Relaxed structures from a DFT study of interstitial H in amorphous Ga-Zn oxide (Ga:Zn = 5:1)

They can include metastable forms and reference structures, such as a clean host or a free molecule. Learned potentials proposed many of the starting structures, and made any amorphous part.

A periodic cell (Ga60HO102Zn12, charge +1), relaxed in r2SCAN:
175
Lattice="12.78 0 0 0 12.78 0 0 0 12.78" pbc="T T T"
O 12.086 0.076 0.065
Zn 9.447 3.872 0.155
O 12.13 5.384 0.238
Ga 1.008 6.154 0.317
Ga 9.97 8.684 0.286
O 1.811 4.495 0.497
O 6.799 5.204 0.465
O 10.764 10.38 0.646
Ga 7.196 9.258 0.664
O 4.982 2.235 0.777
O 8.231 2.405 0.804
O 8.377 7.813 0.839
O 10.973 2.704 0.907
Ga 0.071 3.464 0.927
O 0.709 9.532 0.918
O 2.261 12.586 0.973
Zn 4.882 4.287 1.285
Ga 8.034 12.37 1.382
Ga 0.551 0.154 1.5
Zn 4.056 0.528 1.541
O 9.585 5.267 1.516
Ga 8.003 6.146 1.469
Ga 6.608 2.225 1.648
Ga 4.58 7.505 1.562
O 11.028 8.19 1.802
O 7.791 10.609 1.846
O 1.325 6.773 2.02
O 6.12 8.373 2.059
O 9.531 0.259 2.202
O 0.774 1.931 2.194
Ga 9.689 2.137 2.247
O 4.344 5.878 2.249
O 3.362 8.799 2.191
O 6.728 0.528 2.318
Zn 10.9 6.37 2.298
Ga 1.523 8.613 2.25
Ga 11.719 9.943 2.268
O 12.677 4.374 2.658
O 12.393 11.859 2.666
O 6.015 3.496 2.829
O 4.544 11.94 2.936
O 3.81 1.78 3.244
Ga 1.44 5.357 3.218
O 7.316 6.185 3.191
O 8.718 3.3 3.435
O 0.302 9.178 3.483
Ga 8.556 10.411 3.506
O 10.358 10.611 3.505
Ga 10.843 12.493 3.54
O 11.008 1.703 3.625
Ga 2.061 1.942 3.609
Ga 6.761 7.913 3.804
Ga 12.273 2.973 3.877
O 2.823 4.33 3.868
Ga 7.149 4.508 3.937
Ga 3.883 9.026 3.989
Ga 5.967 12.694 3.969
O 8.457 8.676 4.094
Zn 4.267 5.753 4.224
O 10.745 6.578 4.28
Ga 3.293 11.97 4.266
Ga 4.868 2.79 4.409
O 7.505 11.662 4.447
O 1.803 0.26 4.503
O 5.572 9.366 4.53
O 3.282 7.398 4.602
O 2.679 10.269 4.608
O 6.316 1.609 4.88
O 1.01 2.76 4.887
O 0.887 5.667 4.966
Ga 9.477 3.584 5.076
O 5.521 4.466 5.056
Ga 9.891 7.996 5.089
Ga 0.939 9.766 5.088
O 11.261 3.919 5.222
Ga 11.898 5.645 5.336
O 10.427 12.436 5.409
O 8.181 4.819 5.546
O 6.293 7.237 5.515
O 4.569 12.51 5.491
Ga 2.13 4.179 5.705
O 11.268 8.898 5.944
O 0.163 11.172 5.905
O 3.668 2.616 5.963
Ga 0.852 0.054 6.126
O 9.085 2.168 6.162
O 1.187 8.316 6.243
Ga 7.655 11.433 6.256
Ga 2.739 7.226 6.431
Ga 5.666 8.882 6.405
Zn 10.99 10.815 6.412
Ga 7.29 1.695 6.465
O 3.304 5.465 6.534
Ga 7.485 6.24 6.506
Ga 10.459 1.006 6.598
O 8.96 7.402 6.623
O 9.008 10.283 6.598
Ga 3.871 0.931 6.694
O 12.343 1.29 6.779
O 6.144 10.62 6.95
Zn 5.031 4.454 7.06
O 11.859 6.234 7.086
Ga 12.388 8.005 7.114
O 3.99 8.489 7.091
O 2.293 0.11 7.331
O 7.329 0.08 7.334
O 1.249 4.045 7.367
O 6.542 2.915 7.584
Ga 8.532 8.889 7.686
Ga 0.016 2.731 7.87
O 6.337 5.75 7.889
O 6.784 8.403 7.977
O 4.804 0.632 8.321
O 11.725 11.339 8.311
O 9.962 0.887 8.363
O 11.242 3.593 8.402
Ga 5.811 11.734 8.413
H 7.637 3.655 8.518
Ga 11.197 5.413 8.592
O 4.236 3.543 8.708
O 2.106 7.476 8.652
Ga 3.27 9.057 8.718
O 1.781 10.265 8.692
Ga 2.449 3.741 8.81
O 12.135 8.508 8.841
Ga 2.67 11.922 8.913
Ga 5.542 2.249 8.989
Ga 5.972 7.165 9.036
O 4.208 10.868 9.008
O 1.31 2.301 9.111
O 9.694 6.397 9.082
O 8.309 3.829 9.235
Ga 0.034 10.18 9.19
O 9.167 9.398 9.3
Zn 9.814 2.58 9.35
Ga 11.014 12.613 9.395
Zn 10.479 8.13 9.828
O 4.603 8.16 9.836
Ga 1.274 6.545 9.947
O 12.28 5.889 10.039
O 6.918 11.422 9.982
Ga 8.444 5.453 10.072
O 2.171 4.942 10.218
O 12.133 0.916 10.329
O 6.848 6.358 10.508
Ga 8.586 10.641 10.539
O 2.017 12.58 10.484
O 6.259 1.901 10.621
Ga 1.21 1.478 10.762
O 10.147 11.691 10.775
O 12.722 10.277 11.065
O 9.74 2.069 11.223
O 2.873 2.315 11.302
O 9.633 5.013 11.405
Ga 4.493 8.927 11.526
Zn 7.92 1.579 11.612
Ga 11.173 5.994 11.601
O 2.885 9.812 11.624
Zn 4.656 1.719 11.718
O 1.31 7.345 11.699
O 10.82 7.785 11.67
Ga 6.121 11.702 11.679
Ga 2.781 4.062 11.759
Ga 5.747 5.881 11.942
Ga 11.381 1.633 11.992
O 0.228 2.577 12.049
Ga 1.169 9.219 11.992
O 4.489 4.586 12.076
O 8.512 9.685 12.068
Ga 11.461 11.31 12.07
Zn 2.826 11.782 12.085
O 4.62 12.558 12.166
O 5.816 9.95 12.308
O 7.612 12.557 12.392
O 4.736 7.38 12.502

A periodic cell (Ga60HO102Zn12, charge +1), relaxed in HSE06:
175
Lattice="12.78 0 0 0 12.78 0 0 0 12.78" pbc="T T T"
O 12.078 0.07 0.065
Zn 9.457 3.89 0.181
O 12.134 5.366 0.213
Ga 0.999 6.147 0.318
Ga 9.97 8.69 0.281
O 1.804 4.493 0.479
O 6.793 5.223 0.463
O 10.782 10.373 0.63
Ga 7.198 9.27 0.668
O 4.992 2.232 0.783
O 8.229 2.412 0.803
O 8.373 7.827 0.843
O 10.968 2.705 0.903
Ga 0.068 3.462 0.915
O 0.718 9.518 0.914
O 2.258 12.589 0.969
Zn 4.891 4.29 1.283
Ga 8.033 12.374 1.384
Ga 0.548 0.155 1.492
O 9.569 5.296 1.524
Ga 7.986 6.164 1.468
Zn 4.04 0.546 1.553
Ga 4.588 7.508 1.56
Ga 6.613 2.224 1.657
O 11.024 8.206 1.8
O 7.791 10.616 1.849
O 1.316 6.764 2.019
O 6.121 8.379 2.064
O 9.527 0.262 2.202
O 0.773 1.919 2.197
Ga 9.688 2.134 2.243
O 4.353 5.884 2.243
Ga 1.518 8.602 2.246
O 3.357 8.781 2.198
O 6.739 0.533 2.328
Zn 10.849 6.41 2.334
Ga 11.718 9.952 2.264
O 12.681 4.358 2.642
O 12.389 11.862 2.656
O 6.018 3.494 2.832
O 4.542 11.965 2.948
O 3.795 1.803 3.245
Ga 1.418 5.35 3.216
O 7.306 6.193 3.19
O 8.714 3.299 3.425
O 0.311 9.191 3.478
Ga 8.557 10.414 3.505
O 10.353 10.622 3.49
Ga 10.844 12.497 3.532
O 11.007 1.704 3.613
Ga 2.049 1.929 3.616
Ga 6.763 7.923 3.809
Ga 12.267 2.974 3.866
O 2.808 4.349 3.873
Ga 7.14 4.516 3.933
Ga 3.879 9.022 3.987
Ga 5.972 12.697 3.973
O 8.457 8.685 4.104
Zn 4.252 5.746 4.211
O 10.73 6.593 4.305
Ga 3.299 11.969 4.28
Ga 4.866 2.785 4.419
O 1.813 0.259 4.523
O 5.563 9.359 4.535
O 7.501 11.654 4.452
O 3.29 7.401 4.611
O 2.683 10.269 4.602
O 6.311 1.605 4.887
O 1.003 2.769 4.874
O 0.862 5.66 4.958
Ga 9.461 3.577 5.066
O 5.513 4.465 5.051
Ga 9.877 8.005 5.117
Ga 0.948 9.763 5.086
O 11.242 3.924 5.197
Ga 11.88 5.641 5.341
O 10.452 12.436 5.404
O 8.174 4.821 5.534
O 6.304 7.25 5.516
O 4.572 12.511 5.497
Ga 2.116 4.19 5.698
O 0.182 11.162 5.916
O 3.67 2.606 5.961
O 11.261 8.898 5.954
Ga 0.86 0.045 6.142
O 9.086 2.158 6.148
O 1.185 8.31 6.239
Ga 7.652 11.426 6.257
Ga 2.744 7.232 6.428
Ga 5.659 8.882 6.407
Zn 10.997 10.816 6.417
Ga 7.292 1.689 6.466
O 3.284 5.469 6.536
Ga 7.478 6.237 6.503
Ga 10.468 1.007 6.588
O 8.946 7.402 6.64
O 9.002 10.279 6.607
Ga 3.876 0.929 6.699
O 12.354 1.291 6.775
O 6.15 10.614 6.959
Zn 5.018 4.456 7.057
O 11.854 6.236 7.085
Ga 12.388 8.004 7.111
O 3.987 8.491 7.096
O 2.301 0.11 7.342
O 7.338 0.074 7.327
O 1.257 4.025 7.362
O 6.556 2.907 7.59
Ga 8.515 8.893 7.694
Ga 0.021 2.725 7.871
O 6.324 5.757 7.878
O 6.774 8.4 7.978
O 4.822 0.63 8.313
O 11.735 11.34 8.316
O 9.984 0.89 8.351
O 11.257 3.596 8.405
Ga 5.812 11.729 8.417
H 7.647 3.653 8.517
Ga 11.21 5.412 8.595
O 4.232 3.525 8.693
O 2.104 7.486 8.67
Ga 3.27 9.054 8.722
O 1.787 10.264 8.706
Ga 2.45 3.733 8.807
O 12.129 8.517 8.83
Ga 2.672 11.916 8.918
Ga 5.549 2.248 8.984
Ga 5.971 7.161 9.035
O 4.209 10.868 9.005
O 1.303 2.308 9.119
O 9.707 6.38 9.095
O 8.32 3.832 9.226
Ga 0.038 10.178 9.191
Zn 9.822 2.579 9.346
O 9.152 9.383 9.307
Ga 11.019 12.614 9.393
Zn 10.48 8.124 9.822
O 4.607 8.159 9.838
O 12.287 5.897 10.037
Ga 1.284 6.543 9.956
O 6.924 11.422 9.986
Ga 8.451 5.444 10.077
O 2.179 4.94 10.209
O 12.143 0.899 10.335
O 6.844 6.338 10.497
Ga 8.59 10.635 10.539
O 2.03 12.585 10.483
O 6.258 1.916 10.618
Ga 1.216 1.476 10.761
O 10.155 11.676 10.761
O 12.732 10.27 11.064
O 9.749 2.044 11.21
O 2.878 2.321 11.294
O 9.633 5.008 11.41
Ga 4.5 8.929 11.524
Zn 7.923 1.582 11.615
Ga 11.171 5.991 11.593
O 2.892 9.805 11.633
Zn 4.662 1.718 11.724
O 1.309 7.339 11.705
O 10.801 7.774 11.669
Ga 6.13 11.701 11.68
Ga 2.784 4.063 11.753
Ga 5.744 5.884 11.936
Ga 11.382 1.624 11.988
Ga 1.178 9.213 11.992
O 0.231 2.553 12.058
O 4.484 4.598 12.078
O 8.514 9.697 12.075
Ga 11.469 11.308 12.058
Zn 2.84 11.784 12.085
O 4.63 12.556 12.151
O 5.824 9.949 12.301
O 7.608 12.561 12.399
O 4.75 7.388 12.502

A periodic cell (Ga60HO102Zn12, charge -1), relaxed in r2SCAN:
175
Lattice="12.78 0 0 0 12.78 0 0 0 12.78" pbc="T T T"
O 12.596 5.17 0.016
Zn 9.32 4.038 0.22
Ga 1.489 5.941 0.294
Ga 10.025 8.628 0.29
O 7.37 5.226 0.352
O 10.766 10.352 0.577
Ga 7.195 9.267 0.672
O 4.837 2.209 0.779
O 8.154 2.451 0.77
O 10.937 2.702 0.778
Ga 0.128 3.404 0.942
O 0.749 9.599 0.942
O 2.231 12.559 0.893
O 8.45 7.942 1.044
Zn 3.993 4.038 1.196
Ga 0.485 0.099 1.311
O 1.935 4.243 1.312
Ga 7.915 12.409 1.393
Zn 3.987 0.509 1.547
O 9.879 5.424 1.484
Ga 6.485 2.353 1.617
Ga 8.263 6.228 1.611
Ga 4.578 7.456 1.579
O 11.134 8.193 1.788
O 7.698 10.647 1.857
O 1.092 6.684 2.027
O 9.459 0.268 2.135
O 0.643 1.804 2.106
Ga 9.643 2.147 2.132
O 6.085 8.379 2.096
O 4.296 5.798 2.187
Ga 1.409 8.489 2.226
Ga 11.73 9.967 2.224
O 6.632 0.619 2.286
Zn 11.308 6.361 2.34
O 3.272 8.602 2.331
O 12.303 11.872 2.524
O 12.447 4.331 2.658
O 5.848 3.538 2.836
Ga 1.441 5.088 3.037
O 4.478 11.955 2.965
O 3.648 1.776 3.235
O 7.329 6.193 3.2
O 8.653 3.349 3.317
O 10.305 10.627 3.438
Ga 1.877 1.702 3.516
O 0.28 9.201 3.485
Ga 8.504 10.435 3.497
Ga 10.775 12.502 3.47
O 10.889 1.698 3.567
Ga 6.726 7.929 3.822
Ga 12.109 2.983 3.894
Ga 7.005 4.512 3.909
O 2.867 4.279 4.021
Ga 5.889 12.776 3.954
Zn 4.206 5.745 4.133
O 8.415 8.71 4.123
Ga 3.777 8.863 4.125
O 10.777 6.591 4.284
Ga 3.271 11.892 4.346
Ga 4.648 2.866 4.395
O 7.425 11.689 4.438
O 1.702 0.099 4.484
O 5.475 9.311 4.568
O 2.665 10.192 4.72
O 6.179 1.683 4.83
O 0.901 2.636 4.754
O 0.833 5.497 4.835
O 3.277 7.248 4.865
Ga 9.349 3.548 5
O 5.402 4.513 5.083
Ga 9.856 7.965 5.068
Ga 0.895 9.726 5.11
O 11.121 3.897 5.24
Ga 11.881 5.587 5.343
O 10.409 12.442 5.354
O 8.07 4.774 5.51
O 6.3 7.23 5.528
O 4.513 12.568 5.518
Ga 1.904 4.037 5.658
O 0.097 11.111 5.932
O 11.16 8.92 5.971
O 8.942 2.12 6.077
O 3.556 2.648 6.085
Ga 0.765 0.008 6.161
O 1.091 8.232 6.219
Ga 7.532 11.421 6.25
Ga 7.132 1.69 6.431
Ga 5.64 8.823 6.448
Zn 10.914 10.843 6.432
Ga 10.376 1.019 6.549
Ga 7.456 6.196 6.518
O 8.924 7.374 6.606
O 8.921 10.323 6.642
Ga 2.655 7.189 6.676
Ga 3.821 0.953 6.796
O 12.26 1.239 6.823
O 3.02 5.27 6.969
O 6.058 10.576 6.969
Zn 4.972 4.379 7.068
O 11.804 6.234 7.068
Ga 12.286 8.016 7.113
O 0.795 3.933 7.203
O 3.976 8.47 7.159
O 2.187 0.13 7.321
O 7.158 0.077 7.306
O 6.189 2.803 7.476
Ga 8.515 8.862 7.683
O 6.28 5.724 7.869
O 6.775 8.365 8.023
Ga 12.678 2.462 8.224
O 9.809 0.862 8.289
O 11.691 11.38 8.312
O 4.497 0.347 8.426
Ga 2.203 4.207 8.395
Ga 5.759 11.71 8.442
O 11.11 3.517 8.457
Ga 11.189 5.326 8.554
O 2.082 7.56 8.6
O 1.84 10.373 8.724
O 12.149 8.548 8.846
Ga 3.309 9.113 8.786
Ga 2.857 12.044 8.933
O 9.676 6.304 9.041
O 1.581 2.547 9.075
Ga 6.005 7.09 9.097
Ga 0.071 10.248 9.147
O 4.589 3.937 9.215
O 4.269 10.726 9.235
Zn 9.585 2.585 9.284
Ga 6.277 3.063 9.282
O 9.216 9.314 9.288
Ga 10.983 12.727 9.338
O 8.024 3.763 9.469
Zn 10.507 8.014 9.835
O 12.216 1.236 9.866
O 12.309 5.864 9.935
Ga 1.213 6.703 9.945
O 4.58 8.025 9.884
O 6.966 11.387 9.949
O 2.252 5.134 10.001
Ga 8.546 5.372 10.168
O 6.962 6.349 10.541
Ga 8.617 10.581 10.499
O 2.095 12.729 10.484
Ga 1.498 1.709 10.742
O 6.365 1.906 10.694
O 10.152 11.693 10.681
Ga 3.636 4.155 10.784
O 12.75 10.34 11.03
O 9.79 1.816 11.066
O 9.886 4.855 11.35
O 3.056 2.535 11.382
Ga 4.542 8.885 11.527
Ga 11.402 5.894 11.633
O 1.014 7.466 11.595
Ga 6.148 11.672 11.624
Zn 8.001 1.549 11.671
Zn 4.722 1.629 11.665
O 10.762 7.621 11.686
O 2.915 9.75 11.692
Ga 11.431 1.726 11.862
O 0.335 2.508 12.026
Ga 1.139 9.237 11.996
O 8.523 9.613 12.03
Ga 11.413 11.281 11.983
Zn 2.843 11.741 12.022
O 4.724 4.649 12.133
Ga 6.043 5.886 12.125
O 4.64 12.515 12.119
O 5.837 9.953 12.302
O 7.609 12.521 12.386
H 2.902 6.179 12.541
O 12.089 0.086 12.597
O 5.024 7.413 12.564

A periodic cell (Ga60HO102Zn12, charge -1), relaxed in HSE06:
175
Lattice="12.78 0 0 0 12.78 0 0 0 12.78" pbc="T T T"
O 12.594 5.166 0.004
Zn 9.337 4.043 0.232
O 7.357 5.243 0.34
Ga 1.484 5.928 0.298
Ga 10.027 8.632 0.285
O 10.785 10.346 0.563
Ga 7.201 9.274 0.672
O 4.843 2.215 0.79
O 8.151 2.455 0.779
O 10.936 2.698 0.778
Ga 0.127 3.398 0.94
O 0.757 9.588 0.937
O 2.231 12.563 0.892
O 8.449 7.944 1.032
Zn 3.983 4.047 1.179
Ga 0.488 0.103 1.311
O 1.922 4.241 1.31
Ga 7.913 12.41 1.399
O 9.848 5.426 1.508
Zn 3.972 0.527 1.562
Ga 6.487 2.349 1.633
Ga 8.237 6.235 1.601
Ga 4.581 7.454 1.581
O 11.129 8.206 1.786
O 7.701 10.648 1.86
O 1.107 6.682 2.022
O 9.452 0.27 2.141
O 0.655 1.801 2.107
Ga 9.642 2.144 2.134
O 6.089 8.375 2.094
O 4.309 5.796 2.183
Ga 1.409 8.485 2.222
Ga 11.732 9.973 2.219
O 6.634 0.616 2.295
O 3.272 8.585 2.34
Zn 11.251 6.385 2.363
O 12.3 11.876 2.516
O 12.442 4.318 2.651
O 5.86 3.52 2.861
Ga 1.414 5.086 3.032
O 4.473 11.969 2.971
O 7.315 6.196 3.196
O 3.642 1.788 3.25
O 8.653 3.338 3.318
O 10.302 10.636 3.425
Ga 1.874 1.712 3.529
O 0.287 9.209 3.477
Ga 8.507 10.434 3.495
Ga 10.777 12.504 3.464
O 10.896 1.694 3.556
Ga 6.727 7.934 3.821
Ga 12.1 2.985 3.894
Ga 6.996 4.522 3.913
O 2.83 4.287 4.018
Ga 5.89 12.765 3.957
Zn 4.184 5.725 4.126
O 8.415 8.712 4.125
Ga 3.771 8.854 4.129
O 10.761 6.6 4.302
Ga 3.267 11.892 4.347
Ga 4.667 2.844 4.418
O 7.421 11.674 4.441
O 1.707 0.108 4.496
O 5.466 9.298 4.567
O 2.663 10.19 4.706
O 6.181 1.659 4.847
O 0.888 2.642 4.753
O 0.8 5.498 4.827
O 3.285 7.243 4.876
Ga 9.332 3.54 4.998
O 5.391 4.506 5.087
Ga 9.842 7.97 5.089
Ga 0.898 9.723 5.105
O 11.101 3.899 5.226
Ga 11.858 5.583 5.349
O 10.423 12.441 5.351
O 8.063 4.775 5.503
O 6.312 7.239 5.525
O 4.509 12.557 5.516
Ga 1.877 4.057 5.648
O 0.11 11.105 5.935
O 11.156 8.917 5.975
O 8.945 2.11 6.072
O 3.574 2.637 6.089
Ga 0.768 0.003 6.169
O 1.089 8.232 6.217
Ga 7.529 11.406 6.25
Ga 7.14 1.674 6.442
Ga 5.636 8.817 6.445
Zn 10.92 10.84 6.432
Ga 10.379 1.014 6.545
Ga 7.449 6.195 6.515
O 8.914 7.372 6.619
O 8.916 10.312 6.644
Ga 2.655 7.191 6.679
Ga 3.821 0.941 6.792
O 12.261 1.233 6.827
O 2.99 5.266 6.966
O 6.061 10.565 6.972
Zn 4.972 4.358 7.08
O 11.797 6.237 7.069
Ga 12.287 8.016 7.109
O 0.777 3.922 7.192
O 3.975 8.468 7.159
O 2.189 0.129 7.325
O 7.166 0.059 7.304
O 6.222 2.799 7.485
Ga 8.504 8.862 7.692
O 6.272 5.735 7.86
O 6.769 8.361 8.02
Ga 12.665 2.452 8.231
O 9.817 0.867 8.284
O 11.698 11.38 8.314
O 4.502 0.332 8.413
Ga 2.164 4.217 8.381
Ga 5.761 11.699 8.442
O 11.119 3.527 8.47
Ga 11.199 5.332 8.561
O 2.085 7.566 8.6
O 1.846 10.375 8.731
O 12.148 8.561 8.833
Ga 3.313 9.116 8.781
Ga 2.863 12.044 8.932
O 1.561 2.565 9.079
O 9.692 6.305 9.057
Ga 6.004 7.091 9.095
Ga 0.079 10.25 9.146
O 4.625 3.944 9.212
O 4.269 10.725 9.228
Zn 9.598 2.589 9.294
Ga 6.302 3.071 9.287
O 9.204 9.309 9.294
Ga 10.982 12.725 9.332
O 8.041 3.776 9.472
Zn 10.514 8.022 9.835
O 12.207 1.234 9.861
O 12.323 5.875 9.933
O 4.585 8.032 9.884
O 2.264 5.137 9.977
Ga 1.231 6.706 9.95
O 6.969 11.384 9.953
Ga 8.552 5.381 10.175
O 6.96 6.348 10.534
Ga 8.62 10.581 10.5
O 2.105 12.742 10.477
Ga 1.513 1.719 10.74
O 6.381 1.923 10.7
O 10.16 11.687 10.674
Ga 3.648 4.157 10.757
O 12.759 10.341 11.026
O 9.798 1.818 11.073
O 3.074 2.541 11.357
O 9.885 4.876 11.363
Ga 4.541 8.886 11.528
Ga 11.41 5.901 11.624
O 1.032 7.474 11.589
Ga 6.155 11.667 11.626
Zn 8.009 1.546 11.685
Zn 4.74 1.635 11.673
O 10.771 7.626 11.687
O 2.922 9.756 11.697
Ga 11.437 1.718 11.863
O 0.34 2.493 12.028
Ga 1.149 9.241 11.993
O 8.529 9.626 12.036
Ga 11.423 11.281 11.974
Zn 2.857 11.755 12.02
O 4.715 4.661 12.115
Ga 6.032 5.893 12.113
O 4.653 12.518 12.1
O 5.847 9.946 12.294
O 7.607 12.519 12.396
H 2.892 6.152 12.514
O 12.091 0.084 12.598
O 5.01 7.414 12.565

A periodic cell (Ga60HO102Zn12, charge -1), relaxed in r2SCAN:
175
Lattice="12.78 0 0 0 12.78 0 0 0 12.78" pbc="T T T"
O 12.076 0.111 0.043
Zn 9.36 3.982 0.174
O 12.426 5.404 0.174
O 7.233 5.153 0.31
Ga 9.961 8.707 0.29
Ga 1.367 6.239 0.359
H 2.813 6.967 0.434
O 1.953 4.416 0.63
O 10.752 10.417 0.611
O 4.905 2.203 0.738
Ga 7.125 9.241 0.674
O 8.226 2.418 0.767
O 10.969 2.757 0.854
Ga 0.105 3.561 0.889
O 0.699 9.535 0.901
O 2.241 12.607 0.931
O 8.385 7.901 0.957
Zn 4.532 4.166 1.429
Ga 8.016 12.377 1.356
Ga 0.535 0.191 1.479
Zn 4.014 0.546 1.522
O 9.803 5.394 1.465
Ga 8.177 6.188 1.502
Ga 4.468 7.487 1.501
Ga 6.566 2.255 1.564
O 11.024 8.258 1.818
O 7.74 10.624 1.831
O 6.021 8.392 2.075
O 9.507 0.278 2.176
O 0.749 1.943 2.218
Ga 9.691 2.156 2.176
O 0.986 6.782 2.177
O 3.292 8.781 2.244
Ga 11.708 9.998 2.248
O 6.697 0.551 2.253
O 4.412 5.885 2.307
Zn 11.197 6.417 2.275
Ga 1.454 8.59 2.255
O 12.355 11.901 2.64
O 12.617 4.378 2.676
O 5.977 3.511 2.75
O 4.502 11.991 2.946
O 3.772 1.859 3.23
O 7.357 6.195 3.153
O 8.705 3.335 3.348
Ga 1.348 5.375 3.3
O 0.288 9.275 3.487
Ga 8.518 10.414 3.482
O 10.315 10.649 3.486
Ga 10.807 12.52 3.535
O 10.964 1.72 3.603
Ga 2.024 1.943 3.631
Ga 6.712 7.907 3.768
Ga 12.242 2.972 3.87
O 2.758 4.359 3.878
Ga 7.096 4.518 3.866
Ga 5.962 12.729 3.922
Ga 3.834 9.012 4.021
O 8.406 8.692 4.096
Zn 4.201 5.783 4.275
O 10.763 6.608 4.261
Ga 3.297 11.999 4.328
Ga 4.853 2.77 4.442
O 7.468 11.665 4.434
O 1.778 0.261 4.498
O 3.187 7.409 4.643
O 5.529 9.351 4.552
O 2.689 10.299 4.68
O 6.353 1.634 4.785
O 0.97 2.762 4.911
Ga 9.419 3.558 5.017
O 5.488 4.461 4.996
O 0.822 5.627 5.061
Ga 9.853 7.994 5.06
Ga 0.932 9.806 5.103
O 11.199 3.908 5.215
Ga 11.82 5.633 5.37
O 10.423 12.471 5.414
O 8.138 4.802 5.484
O 6.258 7.2 5.477
O 4.592 12.603 5.491
Ga 2.091 4.17 5.75
O 0.119 11.2 5.899
O 3.651 2.623 6.012
O 11.187 8.918 5.958
O 9.044 2.163 6.14
Ga 0.838 0.07 6.151
O 1.117 8.334 6.235
Ga 7.577 11.409 6.248
Ga 7.249 1.66 6.429
Ga 5.637 8.83 6.41
Zn 10.945 10.839 6.429
O 3.3 5.468 6.49
Ga 7.45 6.199 6.48
Ga 2.668 7.226 6.498
Ga 10.456 1.044 6.608
O 8.913 7.383 6.586
O 8.951 10.29 6.622
Ga 3.908 0.948 6.808
O 12.338 1.323 6.823
Zn 4.963 4.399 7.011
O 6.094 10.574 6.965
O 11.79 6.25 7.103
Ga 12.323 8.027 7.113
O 3.959 8.484 7.089
O 2.268 0.107 7.31
O 7.259 0.062 7.313
O 6.245 2.781 7.39
O 1.315 4.046 7.464
Ga 8.497 8.856 7.679
O 6.303 5.691 7.845
Ga 0.057 2.732 7.96
O 6.753 8.337 7.981
O 11.712 11.375 8.309
O 4.551 0.324 8.442
O 9.922 0.905 8.358
O 11.211 3.553 8.41
Ga 5.773 11.661 8.456
Ga 11.155 5.374 8.596
O 2.092 7.43 8.562
Ga 3.275 9.035 8.738
O 1.835 10.309 8.693
O 12.125 8.559 8.839
Ga 2.587 3.729 8.916
O 4.415 3.775 8.91
Ga 2.876 11.98 8.926
O 9.628 6.325 9.046
Ga 5.965 7.063 9.047
O 1.407 2.294 9.137
Ga 6.201 3.034 9.189
Ga 0.077 10.237 9.164
O 4.268 10.668 9.191
Zn 9.644 2.619 9.31
O 9.163 9.332 9.293
O 8.005 3.732 9.418
Ga 11.007 12.664 9.396
O 4.555 8.003 9.845
Zn 10.483 8.06 9.826
Ga 1.25 6.541 9.899
O 12.27 5.873 9.979
O 6.96 11.401 9.965
Ga 8.477 5.35 10.131
O 12.186 0.934 10.3
O 2.19 4.968 10.29
O 6.875 6.282 10.496
Ga 8.61 10.601 10.526
O 2.084 12.572 10.492
O 6.318 1.967 10.662
O 10.154 11.676 10.744
Ga 1.269 1.458 10.78
O 12.751 10.335 11.046
O 9.77 1.974 11.147
O 2.918 2.367 11.274
O 9.822 4.924 11.342
O 1.077 7.408 11.543
Ga 4.544 8.884 11.482
Zn 7.965 1.588 11.621
Zn 4.669 1.679 11.603
Ga 11.317 5.98 11.644
Ga 6.142 11.699 11.644
O 10.753 7.727 11.684
O 2.919 9.739 11.696
Ga 2.859 4.091 11.811
Ga 11.405 1.686 11.96
Ga 1.155 9.207 11.965
Ga 11.475 11.337 12.041
O 0.28 2.578 12.055
Ga 5.921 5.826 12.053
O 8.489 9.656 12.059
Zn 2.858 11.72 12.082
O 4.634 12.552 12.113
O 4.556 4.639 12.226
O 5.806 9.977 12.288
O 7.625 12.556 12.366
O 5.091 7.435 12.52
